Relaxed surfaces of ZrMg2In3 (P4/mmm)

Miller indices refer to the conventional cell with roughly a = 3.1 Å, c = 13.4 Å. A slab's termination, or an adsorbate's site, needn't be the most stable one. Unless it was free, the lattice is the bulk crystal's, which may come from another functional.

A (001) slab (6 In, 4 Mg and 2 Zr atoms), relaxed in r2SCAN:
12
Lattice="3.1631 0 0 0 6.3261 0 0 0 28.3965" pbc="T T F"
In 1.582 4.745 7.752
Mg 0 0.01 9.864
Mg 0 3.153 9.864
In 1.582 1.582 11.993
In 1.582 4.745 12.042
Zr 0 0 14.198
Zr 0 3.163 14.198
In 1.582 1.582 16.355
In 1.582 4.745 16.404
Mg 0 3.173 18.532
Mg 0 6.316 18.532
In 1.582 1.582 20.645

A (001) slab (3 In, 2 Mg and 1 Zr atoms), relaxed in r2SCAN with the first 2 atoms held:
6
Lattice="3.1631 0 0 0 3.1631 0 0 0 26.1231" pbc="T T F"
In 1.582 1.582 11.976
Zr 0 0 14.198
In 1.582 1.582 7.584
Mg 0 0 9.789
In 1.582 1.582 16.368
Mg 0 0 18.551

A (103) slab (15 In, 10 Mg and 5 Zr atoms), relaxed in r2SCAN:
30
Lattice="3.1631 0 0 0 16.4168 0 0 0 25.3716" pbc="T T F"
In 1.582 0.88 7.373
Mg 0 3.621 7.448
In 1.582 6.461 7.384
Mg 0 9.306 7.401
In 1.582 12.018 7.447
Zr 0 14.623 7.795
In 1.582 4.585 10.036
Mg 0 7.379 9.998
In 1.582 10.092 10.018
Mg 0 1.78 10.085
Zr 0 12.784 10.221
In 1.582 15.531 10.287
Mg 0 5.486 12.577
In 1.582 8.214 12.568
In 1.582 2.724 12.686
Zr 0 10.932 12.686
In 1.582 13.65 12.803
Mg 0 16.377 12.794
In 1.582 6.332 15.085
Zr 0 9.08 15.15
In 1.582 0.862 15.336
Mg 0 3.667 15.287
In 1.582 11.772 15.353
Mg 0 14.485 15.374
Zr 0 7.241 17.577
Mg 0 1.826 17.924
In 1.582 9.846 17.924
In 1.582 4.567 17.999
Mg 0 12.558 17.971
In 1.582 15.402 17.988

A (102) slab (30 In, 20 Mg and 10 Zr atoms), relaxed in r2SCAN:
60
Lattice="3.1631 0 0 0 29.6302 0 0 0 29.301" pbc="T T F"
In 1.582 5.1 7.592
Mg 0 17.228 7.923
Mg 0 2.475 8.076
In 1.582 14.649 8.349
In 1.582 29.492 8.399
Zr 0 12.128 9.193
Zr 0 26.947 9.201
In 1.582 24.362 9.304
In 1.582 9.542 9.356
Mg 0 6.896 9.602
Mg 0 21.763 9.665
In 1.582 19.016 9.883
In 1.582 3.954 10.457
Mg 0 16.099 10.788
Mg 0 1.227 10.97
In 1.582 13.487 11.463
In 1.582 28.29 11.5
Zr 0 10.79 11.934
Zr 0 25.594 11.908
In 1.582 8.087 12.158
In 1.582 22.915 12.181
Mg 0 20.275 12.489
Mg 0 5.442 12.667
In 1.582 17.623 12.986
In 1.582 2.618 13.345
Mg 0 14.82 13.715
Mg 0 29.555 13.895
In 1.582 12.125 14.285
In 1.582 26.907 14.307
Zr 0 9.413 14.65
Zr 0 24.228 14.65
In 1.582 6.701 15.016
In 1.582 21.548 14.994
Mg 0 18.9 15.406
Mg 0 4.005 15.586
In 1.582 16.207 15.956
In 1.582 1.202 16.315
Mg 0 13.383 16.634
Mg 0 28.18 16.812
In 1.582 10.738 17.143
In 1.582 25.54 17.12
Zr 0 8.035 17.367
Zr 0 22.861 17.393
In 1.582 5.338 17.838
In 1.582 20.165 17.801
Mg 0 17.598 18.331
Mg 0 2.726 18.513
In 1.582 14.871 18.844
In 1.582 29.439 19.418
Mg 0 26.692 19.636
Mg 0 11.929 19.699
In 1.582 9.283 19.944
In 1.582 24.093 19.997
Zr 0 6.697 20.108
Zr 0 21.509 20.1
In 1.582 18.964 20.902
In 1.582 4.176 20.952
Mg 0 16.351 21.225
Mg 0 1.597 21.378
In 1.582 13.725 21.709

A (110) slab (15 In, 10 Mg and 5 Zr atoms), relaxed in r2SCAN:
30
Lattice="4.4732 0 0 0 13.3965 0 0 0 23.9465" pbc="T T F"
In 0 6.698 7.289
In 0 2.138 7.437
Mg 2.237 4.29 7.415
Mg 2.237 9.106 7.415
In 0 11.258 7.437
Zr 2.237 0 7.672
In 2.237 6.698 9.603
In 2.237 2.256 9.739
Mg 0 4.471 9.683
Mg 0 8.926 9.683
In 2.237 11.141 9.739
Zr 0 0 9.846
Zr 2.237 0 11.973
In 0 2.293 11.973
Mg 2.237 4.489 11.973
In 0 6.698 11.973
Mg 2.237 8.908 11.973
In 0 11.104 11.973
Zr 0 0 14.1
In 2.237 2.256 14.207
In 2.237 11.141 14.207
Mg 0 4.471 14.263
In 2.237 6.698 14.343
Mg 0 8.926 14.263
Zr 2.237 0 16.275
In 0 2.138 16.509
Mg 2.237 4.29 16.532
Mg 2.237 9.106 16.532
In 0 11.258 16.509
In 0 6.698 16.657
